Relaxed surfaces of ZnZr8N4 (I4/m)

Miller indices refer to the conventional cell with roughly a = 11.4 Å, c = 3.3 Å. A slab's termination, or an adsorbate's site, needn't be the most stable one. Unless it was free, the lattice is the bulk crystal's, which may come from another functional.

A (310) slab (12 N, 3 Zn and 24 Zr atoms), relaxed in RPBE:
39
Lattice="3.3157 0 0 1.6578 18.055 0 0 0 26.1045" pbc="T T F"
Zr 1.658 14.144 7.652
Zr 3.316 11.68 8.49
N 3.316 7.256 8.804
Zr 1.658 5.842 8.879
Zr 1.658 8.914 9.15
N 3.316 13.81 9.134
Zr 3.316 16.032 9.522
Zn 3.316 3.416 9.842
N 1.658 17.571 9.832
N 1.658 11.138 9.895
Zr 1.658 0.939 10.285
Zr 1.658 13.403 10.624
Zr 3.316 7.243 11.165
Zr 3.316 10.673 11.41
Zr 1.658 4.624 11.956
Zr 1.658 16.901 12.14
N 1.658 0.391 12.419
Zr 3.316 1.966 12.747
N 1.658 6.748 12.702
Zn 3.316 14.444 13.052
N 3.316 4.085 13.402
Zr 1.658 8.867 13.358
N 3.316 10.442 13.686
Zr 1.658 11.987 13.964
Zr 3.316 6.209 14.149
Zr 1.658 0.16 14.694
Zr 1.658 3.59 14.94
Zr 1.658 15.485 15.48
Zr 3.316 9.894 15.819
N 1.658 17.75 16.209
Zn 1.658 7.417 16.263
N 1.658 11.317 16.273
Zr 3.316 12.856 16.583
Zr 3.316 1.919 16.955
N 3.316 15.078 16.971
Zr 3.316 4.991 17.225
N 1.658 3.578 17.301
Zr 3.316 17.208 17.614
Zr 1.658 14.744 18.452

A (310) slab with H added as an adsorbate (1 H, 24 N, 6 Zn and 48 Zr atoms), relaxed in RPBE with the first 42 atoms held:
79
Lattice="6.6313 0 0 1.6578 18.055 0 0 0 26.1045" pbc="T T F"
Zr 1.658 14.144 6.402
Zr 4.973 14.144 6.402
Zr 3.316 11.68 7.24
Zr 6.631 11.68 7.24
Zr 1.658 5.842 7.629
Zr 4.973 5.842 7.629
N 3.316 7.256 7.554
N 6.631 7.256 7.554
Zr 1.658 8.914 7.9
Zr 4.973 8.914 7.9
N 3.316 13.81 7.884
N 6.631 13.81 7.884
Zr 3.316 16.032 8.272
Zr 6.631 16.032 8.272
Zn 3.316 3.416 8.592
Zn 6.631 3.416 8.592
N 1.658 11.138 8.645
N 4.973 11.138 8.645
N 1.658 17.571 8.582
N 4.973 17.571 8.582
Zr 1.658 0.939 9.035
Zr 4.973 0.939 9.035
Zr 1.658 13.403 9.374
Zr 4.973 13.403 9.374
Zr 3.316 7.243 9.915
Zr 6.631 7.243 9.915
Zr 3.316 10.673 10.16
Zr 6.631 10.673 10.16
Zr 1.658 4.624 10.706
Zr 4.973 4.624 10.706
Zr 1.658 16.901 10.89
Zr 4.973 16.901 10.89
N 1.658 0.391 11.169
N 4.973 0.391 11.169
Zr 3.316 1.966 11.497
Zr 6.631 1.966 11.497
N 1.658 6.748 11.452
N 4.973 6.748 11.452
Zn 3.316 14.444 11.802
Zn 6.631 14.444 11.802
Zr 1.658 8.867 12.108
Zr 4.973 8.867 12.108
N 3.316 4.083 12.148
N 6.632 4.084 12.148
N 3.316 10.441 12.43
N 6.631 10.44 12.431
Zr 1.658 11.988 12.713
Zr 4.974 11.989 12.713
Zr 3.315 6.206 12.896
Zr 6.632 6.208 12.898
Zr 1.658 0.16 13.445
Zr 4.973 0.165 13.44
Zr 1.658 3.587 13.688
Zr 4.974 3.589 13.688
Zr 1.653 15.496 14.24
Zr 4.977 15.495 14.239
Zr 3.316 9.908 14.565
Zr 6.632 9.896 14.566
Zn 1.665 7.421 15.007
Zn 4.968 7.42 15.007
N 1.658 11.322 15.014
N 4.975 11.322 15.015
N 1.661 17.756 14.963
N 4.97 17.755 14.963
Zr 3.316 12.879 15.328
Zr 6.632 12.862 15.291
Zr 3.317 1.92 15.706
Zr 6.631 1.921 15.707
N 3.315 15.084 15.708
N 6.631 15.087 15.718
N 4.974 3.578 16.048
Zr 3.315 4.991 15.971
Zr 6.632 4.992 15.971
N 1.658 3.575 16.052
Zr 3.315 17.185 16.378
Zr 6.631 17.222 16.362
Zr 1.593 14.74 17.242
Zr 5.038 14.74 17.242
H 6.63 14.405 18.504

A (310) slab with H added as an adsorbate (1 H, 24 N, 6 Zn and 48 Zr atoms), relaxed in RPBE with the first 42 atoms held:
79
Lattice="6.6313 0 0 1.6578 18.055 0 0 0 26.1045" pbc="T T F"
Zr 1.658 14.144 6.402
Zr 4.973 14.144 6.402
Zr 3.316 11.68 7.24
Zr 6.631 11.68 7.24
Zr 1.658 5.842 7.629
Zr 4.973 5.842 7.629
N 3.316 7.256 7.554
N 6.631 7.256 7.554
Zr 1.658 8.914 7.9
Zr 4.973 8.914 7.9
N 3.316 13.81 7.884
N 6.631 13.81 7.884
Zr 3.316 16.032 8.272
Zr 6.631 16.032 8.272
Zn 3.316 3.416 8.592
Zn 6.631 3.416 8.592
N 1.658 11.138 8.645
N 4.973 11.138 8.645
N 1.658 17.571 8.582
N 4.973 17.571 8.582
Zr 1.658 0.939 9.035
Zr 4.973 0.939 9.035
Zr 1.658 13.403 9.374
Zr 4.973 13.403 9.374
Zr 3.316 7.243 9.915
Zr 6.631 7.243 9.915
Zr 3.316 10.673 10.16
Zr 6.631 10.673 10.16
Zr 1.658 4.624 10.706
Zr 4.973 4.624 10.706
Zr 1.658 16.901 10.89
Zr 4.973 16.901 10.89
N 1.658 0.391 11.169
N 4.973 0.391 11.169
Zr 3.316 1.966 11.497
Zr 6.631 1.966 11.497
N 1.658 6.748 11.452
N 4.973 6.748 11.452
Zn 3.316 14.444 11.802
Zn 6.631 14.444 11.802
Zr 1.658 8.867 12.108
Zr 4.973 8.867 12.108
N 3.311 4.082 12.152
N 6.636 4.081 12.152
N 3.315 10.441 12.432
N 6.632 10.441 12.432
Zr 1.658 11.985 12.713
Zr 4.974 11.984 12.713
Zr 3.313 6.209 12.894
Zr 6.634 6.208 12.894
Zr 1.658 0.178 13.437
Zr 4.973 0.188 13.462
Zr 1.658 3.589 13.71
Zr 4.974 3.608 13.676
Zr 1.664 15.49 14.23
Zr 4.967 15.49 14.229
Zr 3.316 9.882 14.563
Zr 6.631 9.889 14.565
Zn 1.657 7.416 14.999
Zn 4.975 7.414 15.01
N 1.657 11.312 15.018
N 4.975 11.313 15.019
N 1.661 17.772 14.976
N 4.97 17.772 14.976
Zr 3.315 12.842 15.325
Zr 6.632 12.856 15.318
N 3.316 15.046 15.725
N 6.631 15.075 15.713
Zr 3.314 1.935 15.775
Zr 6.634 1.934 15.775
N 4.974 3.569 16.025
N 1.658 3.654 16.047
Zr 3.326 5.022 15.966
Zr 6.62 5.021 15.966
Zr 3.316 17.202 16.345
Zr 6.631 17.199 16.369
H 1.658 1.14 16.885
Zr 1.658 14.738 17.192
Zr 4.974 14.739 17.192

A (310) slab with H added as an adsorbate (1 H, 24 N, 6 Zn and 48 Zr atoms), relaxed in RPBE with the first 42 atoms held:
79
Lattice="6.6313 0 0 1.6578 18.055 0 0 0 26.1045" pbc="T T F"
Zr 1.658 14.144 6.402
Zr 4.973 14.144 6.402
Zr 3.316 11.68 7.24
Zr 6.631 11.68 7.24
Zr 1.658 5.842 7.629
Zr 4.973 5.842 7.629
N 3.316 7.256 7.554
N 6.631 7.256 7.554
Zr 1.658 8.914 7.9
Zr 4.973 8.914 7.9
N 3.316 13.81 7.884
N 6.631 13.81 7.884
Zr 3.316 16.032 8.272
Zr 6.631 16.032 8.272
Zn 3.316 3.416 8.592
Zn 6.631 3.416 8.592
N 1.658 11.138 8.645
N 4.973 11.138 8.645
N 1.658 17.571 8.582
N 4.973 17.571 8.582
Zr 1.658 0.939 9.035
Zr 4.973 0.939 9.035
Zr 1.658 13.403 9.374
Zr 4.973 13.403 9.374
Zr 3.316 7.243 9.915
Zr 6.631 7.243 9.915
Zr 3.316 10.673 10.16
Zr 6.631 10.673 10.16
Zr 1.658 4.624 10.706
Zr 4.973 4.624 10.706
Zr 1.658 16.901 10.89
Zr 4.973 16.901 10.89
N 1.658 0.391 11.169
N 4.973 0.391 11.169
Zr 3.316 1.966 11.497
Zr 6.631 1.966 11.497
N 1.658 6.748 11.452
N 4.973 6.748 11.452
Zn 3.316 14.444 11.802
Zn 6.631 14.444 11.802
Zr 1.658 8.867 12.108
Zr 4.973 8.867 12.108
N 3.315 4.084 12.148
N 6.632 4.084 12.148
N 3.316 10.437 12.426
N 6.631 10.443 12.429
Zr 1.663 11.99 12.707
Zr 4.969 11.99 12.707
Zr 3.316 6.207 12.898
Zr 6.631 6.208 12.896
Zr 1.658 0.166 13.444
Zr 4.974 0.168 13.444
Zr 1.658 3.591 13.689
Zr 4.974 3.592 13.688
Zr 1.649 15.501 14.229
Zr 4.982 15.501 14.229
Zr 3.316 9.916 14.565
Zr 6.631 9.904 14.563
Zn 1.662 7.427 15.007
Zn 4.97 7.427 15.006
N 1.655 11.326 15.018
N 4.976 11.327 15.018
N 1.66 17.759 14.969
N 4.972 17.759 14.969
Zr 3.316 12.877 15.328
Zr 6.631 12.875 15.29
Zr 3.315 1.926 15.709
Zr 6.633 1.927 15.709
N 3.316 15.096 15.691
N 6.631 15.1 15.742
N 4.974 3.588 16.049
Zr 3.316 4.999 15.974
Zr 6.632 5.001 15.972
N 1.658 3.587 16.051
Zr 3.316 17.203 16.379
Zr 6.631 17.237 16.378
Zr 1.667 14.715 17.192
Zr 4.965 14.715 17.192
H 3.316 13.404 17.639

A (310) slab (24 N, 6 Zn and 48 Zr atoms), relaxed in RPBE with the first 42 atoms held:
78
Lattice="6.6313 0 0 1.6578 18.055 0 0 0 26.1045" pbc="T T F"
Zr 1.658 14.144 6.402
Zr 4.973 14.144 6.402
Zr 3.316 11.68 7.24
Zr 6.631 11.68 7.24
Zr 1.658 5.842 7.629
Zr 4.973 5.842 7.629
N 3.316 7.256 7.554
N 6.631 7.256 7.554
Zr 1.658 8.914 7.9
Zr 4.973 8.914 7.9
N 3.316 13.81 7.884
N 6.631 13.81 7.884
Zr 3.316 16.032 8.272
Zr 6.631 16.032 8.272
Zn 3.316 3.416 8.592
Zn 6.631 3.416 8.592
N 1.658 11.138 8.645
N 4.973 11.138 8.645
N 1.658 17.571 8.582
N 4.973 17.571 8.582
Zr 1.658 0.939 9.035
Zr 4.973 0.939 9.035
Zr 1.658 13.403 9.374
Zr 4.973 13.403 9.374
Zr 3.316 7.243 9.915
Zr 6.631 7.243 9.915
Zr 3.316 10.673 10.16
Zr 6.631 10.673 10.16
Zr 1.658 4.624 10.706
Zr 4.973 4.624 10.706
Zr 1.658 16.901 10.89
Zr 4.973 16.901 10.89
N 1.658 0.391 11.169
N 4.973 0.391 11.169
Zr 3.316 1.966 11.497
Zr 6.631 1.966 11.497
N 1.658 6.748 11.452
N 4.973 6.748 11.452
Zn 3.316 14.444 11.802
Zn 6.631 14.444 11.802
Zr 1.658 8.867 12.108
Zr 4.973 8.867 12.108
N 3.316 4.084 12.149
N 6.632 4.084 12.149
N 3.316 10.443 12.433
N 6.631 10.443 12.433
Zr 1.658 11.988 12.712
Zr 4.973 11.988 12.712
Zr 3.316 6.21 12.898
Zr 6.631 6.21 12.898
Zr 1.658 0.162 13.444
Zr 4.973 0.161 13.444
Zr 1.658 3.59 13.688
Zr 4.974 3.59 13.689
Zr 1.658 15.487 14.23
Zr 4.973 15.487 14.23
Zr 3.315 9.891 14.564
Zr 6.631 9.891 14.564
Zn 1.659 7.413 15.017
Zn 4.974 7.412 15.017
N 1.658 11.313 15.027
N 4.974 11.313 15.027
N 1.658 17.751 14.961
N 4.973 17.751 14.961
Zr 3.315 12.855 15.329
Zr 6.631 12.855 15.328
Zr 3.313 1.916 15.706
Zr 6.632 1.916 15.706
N 3.315 15.078 15.718
N 6.631 15.078 15.716
Zr 3.318 4.988 15.975
Zr 6.636 4.988 15.976
N 1.661 3.575 16.056
N 4.977 3.579 16.056
Zr 3.315 17.204 16.367
Zr 6.631 17.204 16.367
Zr 1.658 14.743 17.202
Zr 4.973 14.743 17.202

A (310) slab with O added as an adsorbate (24 N, 1 O, 6 Zn and 48 Zr atoms), relaxed in RPBE with the first 42 atoms held:
79
Lattice="6.6313 0 0 1.6578 18.055 0 0 0 26.1045" pbc="T T F"
Zr 1.658 14.144 6.402
Zr 4.973 14.144 6.402
Zr 3.316 11.68 7.24
Zr 6.631 11.68 7.24
Zr 1.658 5.842 7.629
Zr 4.973 5.842 7.629
N 3.316 7.256 7.554
N 6.631 7.256 7.554
Zr 1.658 8.914 7.9
Zr 4.973 8.914 7.9
N 3.316 13.81 7.884
N 6.631 13.81 7.884
Zr 3.316 16.032 8.272
Zr 6.631 16.032 8.272
Zn 3.316 3.416 8.592
Zn 6.631 3.416 8.592
N 1.658 11.138 8.645
N 4.973 11.138 8.645
N 1.658 17.571 8.582
N 4.973 17.571 8.582
Zr 1.658 0.939 9.035
Zr 4.973 0.939 9.035
Zr 1.658 13.403 9.374
Zr 4.973 13.403 9.374
Zr 3.316 7.243 9.915
Zr 6.631 7.243 9.915
Zr 3.316 10.673 10.16
Zr 6.631 10.673 10.16
Zr 1.658 4.624 10.706
Zr 4.973 4.624 10.706
Zr 1.658 16.901 10.89
Zr 4.973 16.901 10.89
N 1.658 0.391 11.169
N 4.973 0.391 11.169
Zr 3.316 1.966 11.497
Zr 6.631 1.966 11.497
N 1.658 6.748 11.452
N 4.973 6.748 11.452
Zn 3.316 14.444 11.802
Zn 6.631 14.444 11.802
Zr 1.658 8.867 12.108
Zr 4.973 8.867 12.108
N 3.316 4.084 12.148
N 6.631 4.083 12.148
N 3.316 10.437 12.427
N 6.631 10.444 12.429
Zr 1.66 11.99 12.71
Zr 4.972 11.99 12.71
Zr 3.316 6.209 12.9
Zr 6.631 6.207 12.898
Zr 1.658 0.16 13.432
Zr 4.973 0.15 13.451
Zr 1.658 3.589 13.684
Zr 4.974 3.585 13.686
Zr 1.66 15.502 14.252
Zr 4.971 15.502 14.251
Zr 3.316 9.911 14.566
Zr 6.631 9.916 14.563
Zn 1.655 7.423 15.013
Zn 4.977 7.425 15.012
N 1.657 11.326 15.015
N 4.975 11.326 15.017
N 1.654 17.739 14.961
N 4.977 17.739 14.961
Zr 3.316 12.874 15.253
Zr 6.631 12.879 15.346
Zr 3.309 1.912 15.693
Zr 6.639 1.913 15.693
N 3.315 15.092 15.745
N 6.631 15.082 15.726
N 1.659 3.575 16.043
N 4.973 3.564 16.048
Zr 3.317 4.984 15.97
Zr 6.63 4.984 15.969
Zr 3.315 17.245 16.372
Zr 6.631 17.169 16.401
Zr 1.76 14.723 17.341
Zr 4.871 14.723 17.34
O 3.316 14.331 18.546

A (310) slab with O added as an adsorbate (24 N, 1 O, 6 Zn and 48 Zr atoms), relaxed in RPBE with the first 42 atoms held:
79
Lattice="6.6313 0 0 1.6578 18.055 0 0 0 26.1045" pbc="T T F"
Zr 1.658 14.144 6.402
Zr 4.973 14.144 6.402
Zr 3.316 11.68 7.24
Zr 6.631 11.68 7.24
Zr 1.658 5.842 7.629
Zr 4.973 5.842 7.629
N 3.316 7.256 7.554
N 6.631 7.256 7.554
Zr 1.658 8.914 7.9
Zr 4.973 8.914 7.9
N 3.316 13.81 7.884
N 6.631 13.81 7.884
Zr 3.316 16.032 8.272
Zr 6.631 16.032 8.272
Zn 3.316 3.416 8.592
Zn 6.631 3.416 8.592
N 1.658 11.138 8.645
N 4.973 11.138 8.645
N 1.658 17.571 8.582
N 4.973 17.571 8.582
Zr 1.658 0.939 9.035
Zr 4.973 0.939 9.035
Zr 1.658 13.403 9.374
Zr 4.973 13.403 9.374
Zr 3.316 7.243 9.915
Zr 6.631 7.243 9.915
Zr 3.316 10.673 10.16
Zr 6.631 10.673 10.16
Zr 1.658 4.624 10.706
Zr 4.973 4.624 10.706
Zr 1.658 16.901 10.89
Zr 4.973 16.901 10.89
N 1.658 0.391 11.169
N 4.973 0.391 11.169
Zr 3.316 1.966 11.497
Zr 6.631 1.966 11.497
N 1.658 6.748 11.452
N 4.973 6.748 11.452
Zn 3.316 14.444 11.802
Zn 6.631 14.444 11.802
Zr 1.658 8.867 12.108
Zr 4.973 8.867 12.108
N 3.31 4.075 12.156
N 6.637 4.074 12.156
N 3.315 10.441 12.432
N 6.631 10.443 12.431
Zr 1.659 11.989 12.705
Zr 4.973 11.987 12.704
Zr 3.314 6.204 12.89
Zr 6.633 6.203 12.889
Zr 1.658 0.19 13.441
Zr 4.974 0.208 13.475
Zr 1.658 3.586 13.738
Zr 4.974 3.597 13.697
Zr 1.672 15.506 14.225
Zr 4.96 15.506 14.225
Zr 3.315 9.892 14.564
Zr 6.631 9.899 14.565
Zn 1.655 7.44 14.969
Zn 4.977 7.446 14.983
N 1.658 11.328 15.012
N 4.973 11.328 15.012
N 1.671 17.792 14.984
N 4.961 17.792 14.984
Zr 3.315 12.851 15.314
Zr 6.632 12.868 15.304
N 3.316 15.075 15.722
N 6.631 15.09 15.701
Zr 3.288 1.934 15.846
Zr 6.66 1.933 15.846
N 1.659 3.797 16.049
Zr 3.344 5.053 15.969
Zr 6.603 5.052 15.969
N 4.974 3.587 16.06
Zr 6.631 17.199 16.363
Zr 3.316 17.297 16.421
O 1.657 1.203 17.062
Zr 1.664 14.759 17.174
Zr 4.967 14.759 17.173

A (310) slab with N4ZnZr6 beyond the crystal's formula (16 N, 4 Zn and 30 Zr atoms), relaxed in r2SCAN:
50
Lattice="3.2929 0 0 1.6464 17.8877 0 0 0 27.938" pbc="T T F"
Zr 1.646 15.347 7.735
N 1.646 10.766 7.95
Zr 3.293 9.361 8.038
Zr 3.293 12.46 8.252
N 1.646 17.275 8.547
Zr 3.293 1.494 8.64
N 1.646 3.008 8.921
N 3.293 14.718 9.026
Zn 1.646 6.954 9.093
Zr 3.293 4.458 9.429
Zr 3.293 16.901 9.928
Zr 1.646 10.706 10.29
Zr 1.646 14.122 10.48
Zr 1.646 2.342 11.227
Zr 3.293 8.097 11.182
N 3.293 3.899 11.536
N 3.293 10.207 11.851
Zr 1.646 5.482 11.952
Zr 3.293 12.313 12.407
Zn 1.646 17.822 12.374
N 1.646 7.625 12.632
N 1.646 13.869 12.736
Zr 3.293 15.359 13.02
Zr 1.646 9.762 13.339
Zr 3.293 3.575 13.772
Zr 3.293 7.158 14.166
Zr 1.646 0.971 14.599
Zr 1.646 13.262 14.918
N 3.293 14.751 15.202
N 1.646 3.107 15.306
Zr 1.646 16.307 15.531
Zn 3.293 10.798 15.564
Zr 1.646 5.251 15.986
N 3.293 0.526 16.087
N 3.293 6.834 16.402
Zr 1.646 8.39 16.711
Zr 3.293 2.635 16.756
Zr 3.293 14.498 17.458
Zr 1.646 0.026 17.648
Zr 1.646 11.719 18.01
Zr 3.293 6.275 18.509
Zn 1.646 3.779 18.845
N 1.646 13.902 18.912
N 1.646 7.725 19.017
Zr 3.293 9.239 19.298
N 3.293 11.345 19.391
Zr 1.646 16.16 19.686
Zr 3.293 1.372 19.9
N 3.293 17.854 19.988
Zr 3.293 13.274 20.203

A (310) slab with N4ZnZr6 beyond the crystal's formula (24 N, 6 Zn and 46 Zr atoms), relaxed in r2SCAN:
76
Lattice="6.5857 0 0 1.6464 17.8877 0 0 0 25.9927" pbc="T T F"
Zr 1.648 13.998 7.671
Zr 3.233 11.634 8.553
Zr 6.646 11.634 8.553
N 3.296 7.209 8.824
N 6.583 7.208 8.825
Zr 1.647 5.805 8.886
Zr 4.939 5.811 8.884
Zr 4.939 8.905 9.132
N 3.26 13.681 9.148
N 6.619 13.68 9.148
Zr 1.647 8.875 9.176
Zr 3.244 15.829 9.45
Zr 6.634 15.828 9.449
N 4.939 17.384 9.668
Zn 3.295 3.385 9.825
Zn 6.584 3.367 9.821
N 1.647 17.357 9.778
N 4.94 11.103 9.887
N 1.647 11.081 9.956
Zr 1.653 0.914 10.163
Zr 4.934 0.912 10.163
Zr 4.939 13.301 10.57
Zr 1.647 13.303 10.753
Zr 3.293 7.22 11.164
Zr 6.585 7.222 11.163
Zr 3.3 10.607 11.428
Zr 6.578 10.606 11.428
Zr 1.643 4.591 11.892
Zr 4.943 4.594 11.892
Zr 1.647 16.722 12.038
Zr 4.939 16.71 11.992
N 1.644 0.357 12.286
N 4.943 0.357 12.286
Zr 3.293 1.931 12.626
Zr 6.586 1.932 12.632
N 1.647 6.7 12.673
N 4.939 6.7 12.684
Zn 3.373 14.31 12.997
Zn 6.506 14.31 12.996
N 3.293 4.032 13.309
N 6.585 4.033 13.32
Zr 1.646 8.801 13.361
Zr 4.939 8.802 13.367
N 3.29 10.375 13.707
N 6.588 10.376 13.707
Zr 1.646 11.898 13.954
Zr 4.939 11.91 14
Zr 3.289 6.139 14.1
Zr 6.59 6.142 14.101
Zr 1.654 0.126 14.564
Zr 4.932 0.125 14.565
Zr 1.647 3.51 14.829
Zr 4.939 3.513 14.829
Zr 1.646 15.317 15.239
Zr 4.939 15.32 15.423
Zr 3.298 9.82 15.83
Zr 6.58 9.818 15.83
N 1.646 17.539 16.037
N 4.939 17.518 16.105
Zn 4.937 7.348 16.168
Zn 1.648 7.365 16.171
N 1.646 11.263 16.214
N 4.94 11.236 16.325
Zr 3.245 12.792 16.543
Zr 6.634 12.791 16.543
Zr 6.585 1.858 16.816
N 3.259 14.94 16.845
N 6.618 14.94 16.845
Zr 3.294 1.828 16.86
Zr 3.293 4.922 17.108
Zr 6.585 4.927 17.107
N 1.649 3.524 17.168
N 4.936 3.523 17.168
Zr 3.233 16.986 17.44
Zr 6.645 16.986 17.44
Zr 1.645 14.622 18.322

A (310) slab with Zr2 beyond the crystal's formula (24 N, 6 Zn and 50 Zr atoms), relaxed in r2SCAN:
80
Lattice="3.2929 0 0 0 35.7754 0 0 0 25.9927" pbc="T T F"
Zr 1.646 13.993 7.637
Zr 0 32.07 7.635
Zr 0 35.25 7.93
Zr 1.646 29.428 8.321
Zr 0 11.544 8.469
N 1.646 24.94 8.679
N 0 7.124 8.817
Zr 0 23.544 8.777
Zr 1.646 5.729 8.911
Zr 0 26.624 8.954
Zr 1.646 8.807 9.127
N 0 13.661 9.114
N 1.646 31.514 9.051
Zr 0 15.876 9.466
N 0 28.834 9.687
N 1.646 17.399 9.792
Zn 1.646 21.247 9.827
Zr 1.646 33.605 9.792
Zn 0 3.287 9.875
N 1.646 11.021 9.869
N 0 35.174 10.1
Zr 0 18.828 10.213
Zr 1.646 0.891 10.323
Zr 0 31.016 10.547
Zr 1.646 13.276 10.602
Zr 1.646 25.001 11.025
Zr 0 7.192 11.154
Zr 1.646 28.324 11.191
Zr 0 10.566 11.381
Zr 1.646 4.578 11.932
Zr 0 22.429 11.882
Zr 1.646 16.719 12.082
N 0 18.249 12.331
Zr 0 34.69 12.297
N 1.646 0.431 12.514
N 0 24.531 12.584
N 1.646 6.7 12.676
Zr 1.646 19.812 12.671
Zr 0 1.988 12.803
Zn 0 14.31 12.996
Zn 1.646 32.198 12.996
Zr 0 26.632 13.189
Zr 1.646 8.808 13.322
N 1.646 21.92 13.317
N 0 4.089 13.409
N 1.646 28.189 13.478
N 0 10.371 13.662
Zr 0 29.706 13.696
Zr 1.646 11.902 13.91
Zr 0 6.192 14.11
Zr 1.646 24.042 14.061
Zr 0 18.054 14.611
Zr 1.646 0.296 14.801
Zr 0 21.428 14.839
Zr 1.646 3.62 14.967
Zr 1.646 15.344 15.391
Zr 0 33.38 15.445
Zr 1.646 27.729 15.669
Zr 0 9.792 15.78
N 0 29.221 15.892
N 1.646 17.599 16.124
Zn 0 25.333 16.117
Zn 1.646 7.373 16.166
N 1.646 11.221 16.2
Zr 1.646 30.79 16.201
N 0 35.561 16.306
Zr 0 12.744 16.526
N 0 14.96 16.878
Zr 1.646 19.813 16.866
N 1.646 32.881 16.942
Zr 0 1.997 17.039
Zr 1.646 22.891 17.082
Zr 0 5.076 17.215
N 0 21.496 17.176
N 1.646 3.68 17.314
Zr 0 17.076 17.524
Zr 1.646 34.967 17.672
Zr 0 29.146 18.063
Zr 1.646 14.628 18.356
Zr 0 32.326 18.357

A (310) slab with Zr2 beyond the crystal's formula (12 N, 3 Zn and 26 Zr atoms), relaxed in r2SCAN:
41
Lattice="3.2929 0 0 1.6464 17.8877 0 0 0 25.9927" pbc="T T F"
Zr 1.646 14.155 7.626
Zr 1.646 17.337 7.908
Zr 3.293 11.52 8.329
N 3.293 7.038 8.722
Zr 1.646 5.646 8.846
Zr 1.646 8.726 8.974
N 3.293 13.609 9.047
N 1.646 10.937 9.7
Zr 3.293 15.701 9.774
Zn 3.293 3.252 9.852
N 1.646 17.266 10.08
Zr 1.646 0.871 10.292
Zr 1.646 13.122 10.549
Zr 3.293 7.14 11.073
Zr 3.293 10.44 11.208
Zr 1.646 4.549 11.903
Zr 1.646 16.786 12.28
N 1.646 0.414 12.491
N 1.646 6.663 12.619
Zr 3.293 1.963 12.769
Zn 3.293 14.31 12.996
Zr 1.646 8.769 13.224
N 3.293 4.069 13.374
N 3.293 10.319 13.502
Zr 1.646 11.835 13.713
Zr 3.293 6.183 14.09
Zr 1.646 0.293 14.785
Zr 1.646 3.593 14.92
Zr 1.646 15.499 15.444
Zr 3.293 9.862 15.7
N 1.646 11.354 15.913
Zn 1.646 7.481 16.141
Zr 3.293 12.92 16.219
N 1.646 17.683 16.292
N 3.293 15.012 16.946
Zr 3.293 2.007 17.019
Zr 3.293 5.087 17.147
N 1.646 3.694 17.271
Zr 3.293 17.1 17.664
Zr 1.646 11.283 18.085
Zr 1.646 14.465 18.367

A (310) slab with Zn2 beyond the crystal's formula (24 N, 8 Zn and 48 Zr atoms), relaxed in r2SCAN:
80
Lattice="3.2929 0 0 0 35.7754 0 0 0 29.3102" pbc="T T F"
Zn 0 0.603 7.986
Zr 0 3.273 9.249
Zr 1.646 21.19 9.306
Zr 0 18.729 10.115
Zr 1.646 0.789 10.176
N 0 14.305 10.418
Zr 1.646 12.905 10.479
Zr 0 30.805 10.525
N 1.646 32.195 10.458
N 1.646 2.952 10.705
Zr 1.646 15.98 10.755
N 0 20.844 10.777
Zr 0 33.888 10.776
Zr 1.646 5.195 11.044
Zr 0 23.062 11.149
N 0 6.705 11.419
Zn 0 10.566 11.478
N 1.646 18.194 11.509
N 1.646 24.587 11.483
Zn 1.646 28.454 11.533
N 0 0.314 11.605
Zr 1.646 8.133 11.866
Zr 0 26.016 11.912
Zr 0 2.608 12.244
Zr 1.646 20.445 12.26
Zr 0 14.319 12.75
Zr 1.646 32.221 12.794
Zr 0 17.719 13.014
Zr 1.646 35.623 13.063
Zr 1.646 11.72 13.547
Zr 0 29.622 13.594
Zr 0 6 13.7
Zr 1.646 23.896 13.765
N 1.646 7.525 13.969
N 0 25.431 14.022
Zr 0 9.09 14.329
N 1.646 13.83 14.28
N 0 31.736 14.329
Zr 1.646 26.998 14.377
Zn 1.646 3.578 14.655
Zn 0 21.465 14.655
Zr 1.646 15.932 14.933
N 0 11.194 14.981
N 1.646 29.101 15.031
Zr 0 33.84 14.981
N 0 17.499 15.288
N 1.646 35.406 15.341
Zr 1.646 19.034 15.545
Zr 0 1.155 15.61
Zr 0 13.309 15.717
Zr 1.646 31.211 15.763
Zr 1.646 7.307 16.247
Zr 0 25.211 16.296
Zr 1.646 10.709 16.516
Zr 0 28.612 16.56
Zr 0 4.547 17.066
Zr 1.646 22.486 17.051
Zr 0 16.915 17.398
Zr 1.646 34.797 17.444
N 0 6.841 17.706
Zn 1.646 14.477 17.777
N 1.646 18.343 17.827
N 1.646 24.736 17.802
Zn 0 32.365 17.832
N 0 0.45 17.891
Zr 0 19.869 18.161
Zr 1.646 1.96 18.266
Zr 0 9.042 18.534
N 0 22.086 18.533
N 1.646 4.203 18.605
Zr 1.646 26.95 18.556
Zr 0 12.125 18.785
Zr 1.646 30.026 18.831
N 1.646 10.736 18.852
N 0 28.626 18.892
Zr 1.646 6.366 19.135
Zr 0 24.202 19.195
Zr 1.646 21.74 20.004
Zr 0 3.882 20.061
Zn 0 6.552 21.324
